Relaxed point defects in SbB3Se6 (P-1)

Each is one defect in a periodic cell, named by the atoms that it adds and removes. Nearby atoms may have rearranged, and its site needn't be the most stable one. Unless it was free, the lattice is the bulk crystal's, which may come from another functional.

Se in place of one B atom (B17Sb6Se37, charge +1), loosely relaxed in r2SCAN+rVV10:
60
Lattice="-7.2126 7.74 -0.0598 1.5195 2.0411 -10.6547 -12.1948 -7.9677 -0.0515" pbc="T T T"
B -14.989 -0.267 -10.53
B -8.427 -0.22 -10.453
B -1.95 -0.238 -10.399
Se -13.457 0.646 -9.777
Se -6.88 0.643 -9.665
Se -7.62 8.408 -9.707
Se -4.269 6.845 -9.561
Se -9.97 -0.97 -9.524
Se -3.488 -0.967 -9.447
Se -7.892 4.287 -9.072
Se -7.081 -3.37 -8.952
Se -1.526 4.28 -8.91
Sb -11.782 3.635 -8.657
Sb -11.162 -4.145 -8.626
Sb -5.378 3.687 -8.621
B -13.64 0.711 -7.832
B -9.491 -1.265 -7.656
B -7.09 0.723 -7.731
B -0.594 0.784 -7.712
B -10.167 6.478 -7.652
B -3.798 6.617 -7.682
Se -11.639 -5.948 -6.797
Se -12.477 1.899 -6.834
Se -5.952 1.958 -6.751
Se -10.605 -2.53 -6.662
Se -4.835 5.318 -6.673
Se -14.723 -0.383 -6.643
Se -8.172 -0.386 -6.551
Se -11.166 5.145 -6.649
Se -1.672 -0.297 -6.509
Se -9.795 2.236 -4.251
Se -9.187 -5.182 -4.236
Se -7.261 4.259 -4.201
Se -13.069 -3.501 -4.088
Se -6.538 -3.434 -4.077
Se -3.277 2.302 -4.125
Se -11.947 -0.153 -4.014
Se -6.53 7.784 -3.956
Se -5.39 -0.128 -3.94
B -8.389 3.008 -3.198
B -14.178 -4.747 -3.077
B -7.684 -4.682 -3.132
Se -16.758 0.574 -3.008
B -10.81 1.09 -3.046
B -4.304 1.141 -2.945
Sb -6.895 5.788 -2.165
Sb -12.454 -1.893 -2.142
Sb -5.956 -1.865 -2.08
Se -16.501 -2.43 -1.839
Se -10.647 5.301 -1.752
Se -9.899 -2.366 -1.744
Se -14.345 2.429 -1.407
Se -7.835 2.687 -1.357
Se -13.758 -4.936 -1.186
Se -10.954 1.187 -1.103
Se -4.499 1.18 -1.004
Se -10.426 -6.307 -0.864
B -9.39 2.054 -0.357
B -15.915 2.047 -0.266
B -3.027 2.154 -0.209

Se in place of one Sb atom (B18Sb5Se37, charge +1), loosely relaxed in r2SCAN+rVV10:
60
Lattice="-7.2126 7.74 -0.0598 1.5195 2.0411 -10.6547 -12.1948 -7.9677 -0.0515" pbc="T T T"
B -14.892 -0.375 -10.547
B -8.511 -0.357 -10.455
B -1.942 -0.136 -10.367
Se -13.409 0.58 -9.752
Se -10.061 -1.129 -9.554
Se -7 0.535 -9.629
Se -0.394 0.756 -9.567
Se -4.112 6.601 -9.592
Se -3.478 -0.904 -9.451
Se -7.939 4.27 -9.093
Se -7.186 -3.561 -9.015
Se -1.42 4.44 -8.94
Sb -11.872 3.612 -8.661
Sb -5.474 3.555 -8.592
Se -11.36 -4.162 -8.414
B -13.62 0.628 -7.811
B -9.578 -1.402 -7.703
B -7.246 0.623 -7.7
B -10.214 6.5 -7.654
B -3.733 6.474 -7.679
B -0.667 0.815 -7.649
Se -12.493 1.867 -6.819
Se -11.752 -5.861 -6.703
Se -10.727 -2.637 -6.671
Se -6.234 1.932 -6.69
Se -11.259 5.187 -6.674
Se -4.797 5.193 -6.671
Se -14.715 -0.466 -6.623
Se -8.266 -0.595 -6.547
Se -1.729 -0.292 -6.468
Se -16.105 2.193 -4.258
Se -9.639 2.23 -4.289
Se -7.326 4.485 -4.156
Se -13.142 -3.404 -4.139
Se -6.471 -3.386 -4.062
Se -11.791 -0.183 -4.085
Se -3.289 2.335 -4.131
Se -6.112 7.808 -4.041
Se -5.471 -0.024 -3.872
B -14.786 3.07 -3.152
B -8.357 3.153 -3.173
B -14.148 -4.725 -3.124
B -17.199 1.091 -3.086
B -10.693 1.1 -3.11
B -4.305 1.203 -2.923
Sb -12.462 -1.826 -2.18
Sb -6.741 6.054 -2.186
Sb -5.978 -1.825 -2.054
Se -16.406 -2.458 -1.847
Se -9.961 -2.48 -1.749
Se -10.619 5.483 -1.714
Se -13.571 -5.016 -1.279
Se -14.314 2.747 -1.292
Se -7.847 2.849 -1.316
Se -10.928 1.217 -1.177
Se -10.219 -6.56 -1.091
Se -4.427 1.289 -0.966
B -15.869 2.026 -0.367
B -9.389 2.102 -0.392
B -2.864 2.177 -0.274

B in place of one Se atom (B19Sb6Se35, charge +1), loosely relaxed in r2SCAN+rVV10:
60
Lattice="-7.2126 7.74 -0.0598 1.5195 2.0411 -10.6547 -12.1948 -7.9677 -0.0515" pbc="T T T"
B -14.892 -0.295 -10.542
B -2.035 -0.188 -10.434
B -8.27 -0.69 -10.336
Se -13.383 0.653 -9.727
Se -7.663 8.365 -9.726
Se -7.051 0.67 -9.603
Se -4.211 6.854 -9.584
Se -3.602 -0.849 -9.474
Se -7.545 -3.557 -9.178
B -8.492 -1.776 -9.12
Se -7.975 4.27 -8.981
Se -1.493 4.295 -8.894
Sb -11.162 -4.258 -8.682
Sb -5.445 3.662 -8.627
Sb -11.957 3.757 -8.541
B -13.652 0.723 -7.797
B -0.632 0.741 -7.73
B -3.758 6.582 -7.711
B -9.136 -1.629 -7.621
B -3.082 -1.14 -7.628
B -7.097 0.667 -7.637
Se -11.681 -5.991 -6.809
Se -10.581 -2.585 -6.776
Se -12.626 2.035 -6.759
Se -6 1.973 -6.713
Se -4.789 5.272 -6.705
Se -11.433 5.365 -6.654
Se -14.693 -0.429 -6.637
Se -1.708 -0.362 -6.532
Se -8.229 -0.362 -6.422
Se -16.157 2.181 -4.394
Se -9.789 2.269 -4.163
Se -6.057 7.629 -4.192
Se -6.69 -3.26 -4.076
Se -3.173 2.276 -4.103
Se -7.284 4.322 -4.126
Se -13 -3.489 -4.029
Se -11.854 -0.205 -3.936
Se -5.475 0.025 -3.92
B -17.219 0.988 -3.287
B -7.704 -4.64 -3.167
B -8.422 3.114 -3.093
B -14.087 -4.763 -3.04
B -10.804 1.108 -2.97
B -4.299 1.217 -2.926
Sb -6.706 5.996 -2.256
Sb -12.462 -1.907 -2.067
Sb -6.065 -1.728 -2.078
Se -16.356 -2.431 -1.831
Se -10.765 5.373 -1.78
Se -9.976 -2.584 -1.625
Se -14.435 2.74 -1.356
Se -10.332 -6.617 -1.301
Se -13.641 -4.999 -1.152
Se -7.944 2.856 -1.223
Se -11.006 1.197 -1.03
Se -4.51 1.316 -0.994
B -16.04 2.007 -0.584
B -9.473 2.112 -0.276
B -2.98 2.187 -0.191

B in place of one Se atom (B19Sb6Se35, charge +3), loosely relaxed in r2SCAN+rVV10:
60
Lattice="-7.2126 7.74 -0.0598 1.5195 2.0411 -10.6547 -12.1948 -7.9677 -0.0515" pbc="T T T"
B -14.798 -0.251 -10.544
B -8.557 -0.295 -10.474
B -1.97 -0.171 -10.288
Se -13.273 0.629 -9.687
Se -4.065 6.749 -9.651
Se -7.098 0.603 -9.578
Se -7.463 8.139 -9.581
Se -10.062 -1.182 -9.487
Se -3.573 -0.702 -9.305
Sb -11.166 -4.631 -8.974
Se -7.662 -3.912 -9.037
Se -8.069 4.315 -9.045
Se -1.308 4.373 -8.861
B -9.395 -3.052 -8.593
Sb -5.564 3.624 -8.564
Sb -11.937 3.817 -8.356
B -13.617 0.722 -7.768
B -9.212 -1.679 -7.728
B -3.743 6.573 -7.737
B -7.332 0.657 -7.633
B -0.481 0.722 -7.598
B -3.017 -1.062 -7.477
Se -11.395 -6.017 -6.817
Se -12.541 1.991 -6.686
Se -6.309 1.979 -6.654
Se -4.836 5.31 -6.723
Se -14.777 -0.334 -6.629
Se -11.317 5.394 -6.495
Se -8.268 -0.632 -6.447
Se -1.646 -0.248 -6.377
Se -16.09 2.192 -4.256
Se -13.079 -3.482 -4.162
Se -9.627 2.178 -4.244
Se -6.065 7.678 -4.174
Se -11.87 -0.131 -4.089
Se -3.322 2.301 -4.085
Se -7.199 4.33 -4.115
Se -6.484 -3.441 -3.858
Se -5.523 -0.018 -3.782
B -17.277 1.046 -3.232
B -14.179 -4.712 -3.12
B -10.784 1.129 -3.073
B -8.337 3.091 -3.122
B -7.682 -4.679 -2.948
B -4.351 1.224 -2.834
Sb -12.573 -1.817 -2.257
Sb -6.687 6.031 -2.231
Sb -6.022 -1.785 -1.929
Se -16.3 -2.221 -1.834
Se -10.027 -2.375 -1.742
Se -10.69 5.416 -1.623
Se -10.556 -6.465 -1.285
Se -13.714 -4.866 -1.224
Se -7.935 2.835 -1.231
Se -11.089 1.315 -1.145
Se -14.595 2.742 -1.091
Se -4.492 1.327 -0.887
B -9.025 -5.758 -0.372
B -9.52 2.133 -0.354
B -2.967 2.276 -0.193

B in place of one Se atom (B19Sb6Se35, charge -1), loosely relaxed in r2SCAN+rVV10:
60
Lattice="-7.2126 7.74 -0.0598 1.5195 2.0411 -10.6547 -12.1948 -7.9677 -0.0515" pbc="T T T"
B -14.894 -0.276 -10.535
B -2.001 -0.155 -10.43
B -8.251 -0.68 -10.319
Se -7.612 8.403 -9.762
Se -13.397 0.68 -9.743
Se -7.108 0.777 -9.679
Se -4.232 6.93 -9.555
Se -3.512 -0.908 -9.468
Se -7.781 -3.576 -9.185
B -8.604 -1.81 -9.18
Se -7.986 4.231 -8.949
Se -1.546 4.25 -8.847
Sb -11.121 -4.175 -8.712
Sb -11.643 3.603 -8.624
Sb -5.408 3.718 -8.65
B -13.624 0.731 -7.793
B -0.565 0.819 -7.763
B -9.177 -1.528 -7.666
B -7.117 0.759 -7.722
B -3.729 6.604 -7.697
B -2.985 -1.159 -7.599
Se -11.502 -5.991 -6.873
Se -10.577 -2.533 -6.765
Se -12.663 2.044 -6.785
Se -5.904 1.957 -6.785
Se -14.549 -0.568 -6.665
Se -11.153 5.248 -6.652
Se -4.833 5.332 -6.71
Se -8.335 -0.172 -6.519
Se -1.709 -0.146 -6.541
Se -16.049 2.067 -4.388
Se -6.05 7.584 -4.258
Se -9.855 2.309 -4.152
Se -3.213 2.272 -4.054
Se -7.29 4.271 -4.125
Se -13.013 -3.523 -3.976
Se -6.609 -3.372 -4.031
Se -11.871 -0.213 -3.929
Se -5.538 0.022 -3.886
B -17.206 0.926 -3.325
B -7.689 -4.7 -3.097
B -8.466 3.109 -3.079
B -14.133 -4.762 -2.982
B -10.831 1.106 -2.965
B -4.36 1.215 -2.893
Sb -6.71 5.996 -2.282
Sb -6.079 -1.769 -2.052
Sb -12.411 -1.91 -2.002
Se -16.367 -2.454 -1.83
Se -10.746 5.434 -1.787
Se -9.949 -2.652 -1.654
Se -10.401 -6.658 -1.372
Se -14.53 2.716 -1.254
Se -7.997 2.87 -1.206
Se -13.721 -4.997 -1.089
Se -11.033 1.187 -1.027
Se -4.591 1.315 -0.965
B -8.962 -5.757 -0.48
B -9.515 2.11 -0.238
B -3.057 2.169 -0.13

B in place of one Se atom (B19Sb6Se35, charge -3), loosely relaxed in r2SCAN+rVV10:
60
Lattice="-7.2126 7.74 -0.0598 1.5195 2.0411 -10.6547 -12.1948 -7.9677 -0.0515" pbc="T T T"
B -8.725 -0.562 -10.369
B -14.839 -0.414 -10.406
B -2.025 -0.183 -10.375
Se -7.169 0.56 -9.743
Se -7.664 8.393 -9.722
Se -13.262 0.407 -9.609
Se -4.245 6.916 -9.451
Se -3.559 -0.941 -9.427
B -9.732 -1.214 -9.304
Sb -10.722 -3.213 -9.082
Se -1.334 4.371 -9.138
Se -7.113 -3.447 -8.977
Se -7.941 4.221 -8.961
Sb -5.379 3.632 -8.668
Sb -11.796 3.53 -8.602
B -7.176 0.654 -7.81
B -9.652 -1.168 -7.672
B -13.538 0.556 -7.687
B -0.465 0.716 -7.665
B -3.024 -1.229 -7.569
B -3.742 6.525 -7.613
Se -11.332 -6.232 -6.889
Se -5.882 1.827 -6.888
Se -12.472 1.841 -6.699
Se -4.803 5.195 -6.663
Se -10.847 -2.372 -6.645
Se -11.289 5.182 -6.642
Se -14.624 -0.582 -6.539
Se -8.29 -0.285 -6.544
Se -1.681 -0.349 -6.519
Se -16.078 2.079 -4.268
Se -3.377 2.369 -4.267
Se -13.154 -3.418 -4.193
Se -6.674 -3.297 -4.069
Se -9.773 2.28 -4.131
Se -5.522 -0.028 -3.999
Se -7.266 4.357 -4.033
Se -6.115 7.707 -4.003
Se -11.966 -0.125 -3.915
B -1.989 3.207 -3.204
B -7.641 -4.668 -3.088
B -17.142 0.966 -3.079
B -4.391 1.234 -3.053
B -10.817 1.104 -2.969
B -8.411 3.12 -3.045
Sb -12.504 -2.011 -2.055
Sb -6.078 -1.721 -2.088
Sb -6.641 5.984 -2.083
Se -10.085 -2.719 -1.724
Se -16.309 -2.567 -1.705
Se -10.794 5.374 -1.747
Se -13.579 -5.254 -1.477
Se -14.339 2.828 -1.285
Se -7.939 2.846 -1.18
Se -17.316 1.052 -1.133
Se -4.56 1.352 -1.125
Se -10.959 1.124 -1.026
B -2.947 2.16 -0.367
B -15.843 2.045 -0.321
B -9.456 2.056 -0.245

B in place of one Se atom (B19Sb6Se35, charge +2, atomic moments summing to 0.6 μB), loosely relaxed in r2SCAN+rVV10:
60
Lattice="-7.2126 7.74 -0.0598 1.5195 2.0411 -10.6547 -12.1948 -7.9677 -0.0515" pbc="T T T"
B -14.889 -0.283 -10.534
B -2.054 -0.178 -10.414
B -8.294 -0.706 -10.316
Se -13.384 0.666 -9.716
Se -7.655 8.334 -9.72
Se -7.095 0.69 -9.639
Se -4.205 6.861 -9.579
Se -3.625 -0.823 -9.452
Se -7.528 -3.561 -9.19
B -8.477 -1.796 -9.094
Se -7.995 4.276 -8.987
Se -1.496 4.272 -8.881
Sb -11.156 -4.259 -8.673
Sb -5.447 3.709 -8.65
Sb -11.943 3.758 -8.511
B -13.65 0.723 -7.786
B -7.111 0.685 -7.665
B -0.626 0.739 -7.726
B -3.757 6.591 -7.703
B -9.132 -1.626 -7.601
B -3.098 -1.123 -7.609
Se -11.664 -6.001 -6.803
Se -10.587 -2.571 -6.765
Se -5.957 1.955 -6.761
Se -12.628 2.035 -6.747
Se -4.798 5.288 -6.693
Se -14.685 -0.435 -6.626
Se -11.422 5.363 -6.631
Se -1.727 -0.324 -6.515
Se -8.228 -0.333 -6.426
Se -16.154 2.176 -4.415
Se -9.784 2.263 -4.175
Se -7.27 4.29 -4.154
Se -6.04 7.616 -4.21
Se -6.667 -3.28 -4.12
Se -3.126 2.248 -4.091
Se -12.99 -3.491 -4.006
Se -11.817 -0.227 -3.967
Se -5.467 0.044 -3.927
B -17.205 0.978 -3.303
B -7.697 -4.641 -3.193
B -8.41 3.101 -3.102
B -14.055 -4.788 -3.009
B -10.797 1.103 -2.981
B -4.292 1.224 -2.914
Sb -6.696 5.979 -2.282
Sb -12.554 -1.842 -2.064
Sb -6.087 -1.734 -2.106
Se -16.343 -2.414 -1.828
Se -10.78 5.387 -1.766
Se -10.077 -2.692 -1.594
Se -17.532 1.117 -1.375
Se -14.437 2.762 -1.376
Se -7.951 2.875 -1.224
Se -13.637 -4.991 -1.117
Se -11.002 1.185 -1.045
Se -4.52 1.328 -0.988
B -16.03 2.01 -0.599
B -9.479 2.116 -0.283
B -2.98 2.174 -0.177

B in place of one Se atom (B19Sb6Se35, charge -2, atomic moments summing to 0.5 μB), loosely relaxed in r2SCAN+rVV10:
60
Lattice="-7.2126 7.74 -0.0598 1.5195 2.0411 -10.6547 -12.1948 -7.9677 -0.0515" pbc="T T T"
B -14.859 -0.238 -10.56
B -2.002 -0.145 -10.458
B -8.207 -0.749 -10.31
Se -13.328 0.683 -9.794
Se -7.572 8.35 -9.815
Se -7.202 0.845 -9.691
Se -4.178 6.965 -9.559
Se -3.522 -0.854 -9.48
B -8.526 -1.861 -9.165
Se -7.857 -3.746 -9.127
Se -8.038 4.233 -8.949
Sb -11.068 -4.126 -8.761
Se -1.611 4.113 -8.805
Sb -11.487 3.64 -8.672
Sb -5.349 3.798 -8.641
B -15.855 -1.318 -7.751
B -13.489 0.73 -7.838
B -7.136 0.84 -7.756
B -0.521 0.855 -7.827
B -9.121 -1.523 -7.677
B -2.98 -1.077 -7.609
Se -11.354 -6.039 -6.979
Se -12.414 1.971 -6.853
Se -10.559 -2.514 -6.79
Se -5.914 2.033 -6.806
Se -14.461 -0.522 -6.691
Se -11.064 5.277 -6.669
Se -4.781 5.412 -6.691
Se -1.764 0.056 -6.586
Se -8.324 -0.134 -6.547
Se -16.089 2.032 -4.345
Se -9.82 2.306 -4.162
Se -6.19 7.629 -4.245
Se -7.273 4.28 -4.099
Se -6.617 -3.46 -3.962
Se -11.79 -0.264 -3.962
Se -3.311 2.296 -4.012
Se -13.041 -3.579 -3.942
Se -5.615 0.005 -3.874
B -17.314 0.945 -3.313
B -8.459 3.118 -3.062
B -7.747 -4.749 -3.019
B -10.794 1.082 -2.992
B -14.214 -4.756 -2.935
B -4.447 1.204 -2.871
Sb -6.735 6.015 -2.254
Sb -12.323 -1.938 -1.998
Sb -6.116 -1.794 -2.025
Se -16.385 -2.392 -1.859
Se -10.773 5.429 -1.813
Se -9.885 -2.75 -1.661
Se -10.528 -6.634 -1.367
Se -14.599 2.623 -1.179
Se -8.028 2.9 -1.178
Se -11.043 1.175 -1.061
Se -13.85 -4.968 -1.031
Se -4.672 1.26 -0.945
B -9.042 -5.866 -0.416
B -9.559 2.126 -0.223
B -3.155 2.124 -0.074

Sb in place of one Se atom (B18Sb7Se35, charge -1), loosely relaxed in r2SCAN+rVV10:
60
Lattice="-7.2126 7.74 -0.0598 1.5195 2.0411 -10.6547 -12.1948 -7.9677 -0.0515" pbc="T T T"
B -14.932 -0.312 -10.477
B -8.39 -0.223 -10.511
B -2.032 -0.254 -10.44
Se -6.785 0.631 -9.821
Se -13.323 0.465 -9.719
Se -0.521 0.688 -9.689
Se -9.883 -0.951 -9.517
Se -3.553 -1.014 -9.495
Se -4.309 7.061 -9.443
Se -7.173 -3.624 -9.005
Se -7.897 4.185 -8.975
Se -1.671 4.219 -8.954
Sb -11.855 3.582 -8.683
Sb -5.29 3.814 -8.682
Sb -11.16 -4.121 -8.512
B -6.907 0.783 -7.878
B -13.507 0.578 -7.78
B -0.681 0.737 -7.741
B -10.263 6.435 -7.697
B -9.368 -1.183 -7.637
B -3.752 6.638 -7.621
Se -5.595 1.906 -6.96
Se -11.788 -5.98 -6.802
Se -12.387 1.836 -6.825
Se -11.346 5.158 -6.699
Se -4.854 5.353 -6.653
Se -14.547 -0.563 -6.594
Se -1.702 -0.443 -6.571
Se -8.055 -0.141 -6.642
Sb -10.404 -2.603 -6.359
Se -16.208 2.089 -4.262
Se -6.692 -3.379 -4.156
Se -9.777 2.272 -4.166
Se -3.208 2.274 -4.151
Se -5.389 -0.099 -4.052
Se -7.329 4.397 -4.095
Se -13.111 -3.475 -4.03
Se -6.244 7.755 -3.955
Se -12.01 -0.065 -3.919
B -7.707 -4.687 -3.13
B -8.427 3.135 -3.086
B -14.173 -4.766 -3.028
B -17.284 1.026 -3.043
B -10.83 1.149 -2.97
B -4.307 1.141 -3.018
Sb -6.023 -1.81 -2.189
Sb -12.476 -1.877 -2.089
Sb -6.789 6 -2.106
Se -16.432 -2.495 -1.769
Se -9.932 -2.41 -1.814
Se -10.732 5.3 -1.797
Se -14.397 2.756 -1.333
Se -13.733 -5.055 -1.155
Se -7.916 2.834 -1.233
Se -10.285 -6.577 -1.05
Se -4.584 1.21 -1.097
Se -10.974 1.19 -1.029
B -15.907 1.996 -0.361
B -9.423 2.067 -0.259
B -3.092 2.113 -0.22

Sb in place of one B atom (B17Sb7Se36, charge +2), loosely relaxed in r2SCAN+rVV10:
60
Lattice="-7.2126 7.74 -0.0598 1.5195 2.0411 -10.6547 -12.1948 -7.9677 -0.0515" pbc="T T T"
B -14.897 -0.026 -10.716
B -7.158 -3.505 -10.596
B -8.382 -0.212 -10.537
B -8.985 7.484 -10.389
Se -13.429 0.922 -9.933
Se -4.068 6.841 -9.874
Se -6.823 0.624 -9.742
Se -9.944 -0.935 -9.604
Se -7.429 8.329 -9.598
Se -3.376 -0.927 -9.446
Se -7.864 4.284 -9.199
Se -1.707 4.048 -8.796
Se -6.975 -3.297 -8.691
Sb -5.344 3.677 -8.739
Sb -11.673 3.702 -8.605
Sb -11.29 -4.084 -8.535
B -13.522 0.751 -7.981
B -3.676 6.606 -7.96
B -7.069 0.765 -7.812
B -9.528 -1.175 -7.71
B -0.537 0.865 -7.63
B -10.119 6.572 -7.62
Se -14.583 -0.455 -6.894
Se -12.314 1.806 -6.895
Se -4.853 5.455 -6.917
Se -5.911 1.997 -6.839
Se -11.521 -5.915 -6.703
Se -10.698 -2.362 -6.685
Se -8.201 -0.279 -6.622
Se -10.974 5.161 -6.609
Se -1.821 0.008 -6.462
Se -15.84 1.865 -4.259
Se -9.893 2.181 -4.348
Se -7.407 4.256 -4.305
Se -13.143 -3.569 -3.984
Se -5.291 -0.267 -3.969
Se -12.078 -0.178 -4.043
Se -3.453 2.389 -4.008
Se -13.513 3.997 -4.031
Se -7.162 7.878 -3.777
B -8.444 2.889 -3.324
B -10.898 1.049 -3.115
B -14.667 2.798 -3.016
B -4.348 1.062 -2.9
B -2.137 3.263 -2.886
Sb -17.241 0.478 -2.653
Sb -7.383 5.706 -2.236
Se -16.55 -2.045 -2.073
Sb -5.809 -1.989 -2.104
Sb -12.441 -1.901 -2.12
Se -9.879 -2.385 -1.831
Se -10.435 5.177 -1.683
Se -7.791 2.519 -1.519
Se -10.993 1.19 -1.174
Se -14.32 2.618 -1.099
Se -14.046 -4.794 -1.009
Se -4.507 0.939 -0.963
Se -10.522 -5.996 -0.467
B -9.375 1.993 -0.475
B -3.188 2.059 -0.093

Sb in place of one B atom (B17Sb7Se36, charge +1, atomic moments summing to 0.6 μB), loosely relaxed in r2SCAN+rVV10:
60
Lattice="-7.2126 7.74 -0.0598 1.5195 2.0411 -10.6547 -12.1948 -7.9677 -0.0515" pbc="T T T"
B -15.069 -0.315 -10.517
B -8.469 -0.226 -10.386
B -1.94 -0.207 -10.415
Se -13.561 0.655 -9.785
Se -6.877 0.588 -9.64
Se -0.422 0.714 -9.635
Se -3.473 -0.992 -9.5
Se -4.365 6.823 -9.549
Se -10.011 -0.925 -9.42
Se -7.916 4.195 -9.057
Se -7.081 -3.335 -9.022
Se -1.465 4.363 -8.875
Sb -11.827 3.645 -8.674
Sb -11.121 -4.143 -8.56
Sb -5.383 3.666 -8.62
B -13.737 0.739 -7.841
B -7.04 0.674 -7.701
B -0.647 0.82 -7.701
B -10.205 6.492 -7.688
B -3.88 6.613 -7.674
B -9.47 -1.268 -7.578
Se -12.583 1.933 -6.844
Se -5.861 1.894 -6.757
Se -11.713 -5.923 -6.746
Se -11.202 5.164 -6.679
Se -4.903 5.303 -6.659
Se -10.553 -2.546 -6.58
Se -14.798 -0.38 -6.649
Se -8.1 -0.43 -6.497
Se -1.754 -0.259 -6.524
Se -9.022 -5.179 -4.418
Se -9.836 2.16 -4.242
Se -7.282 4.116 -4.239
Se -13.024 -3.478 -4.054
Se -6.517 -3.24 -4.101
Se -3.186 2.293 -4.091
Se -6.412 7.589 -4.117
Se -12.06 -0.143 -3.97
Se -5.418 -0.004 -3.874
B -7.647 -4.555 -3.234
B -8.411 2.909 -3.192
Sb -16.362 0.356 -3.126
B -14.097 -4.747 -3.043
B -10.886 1.076 -3.022
B -4.267 1.212 -2.894
Sb -6.922 5.784 -2.313
Sb -12.506 -1.889 -2.085
Sb -5.951 -1.784 -2.048
Se -16.56 -2.585 -1.813
Se -10.632 5.366 -1.77
Se -9.954 -2.379 -1.68
Se -14.322 2.632 -1.459
Se -7.866 2.615 -1.346
Se -13.655 -4.944 -1.156
Se -11.016 1.179 -1.082
Se -10.327 -6.35 -0.994
Se -4.463 1.28 -0.957
B -8.674 -5.624 -0.297
B -9.417 1.992 -0.346
B -2.957 2.208 -0.169
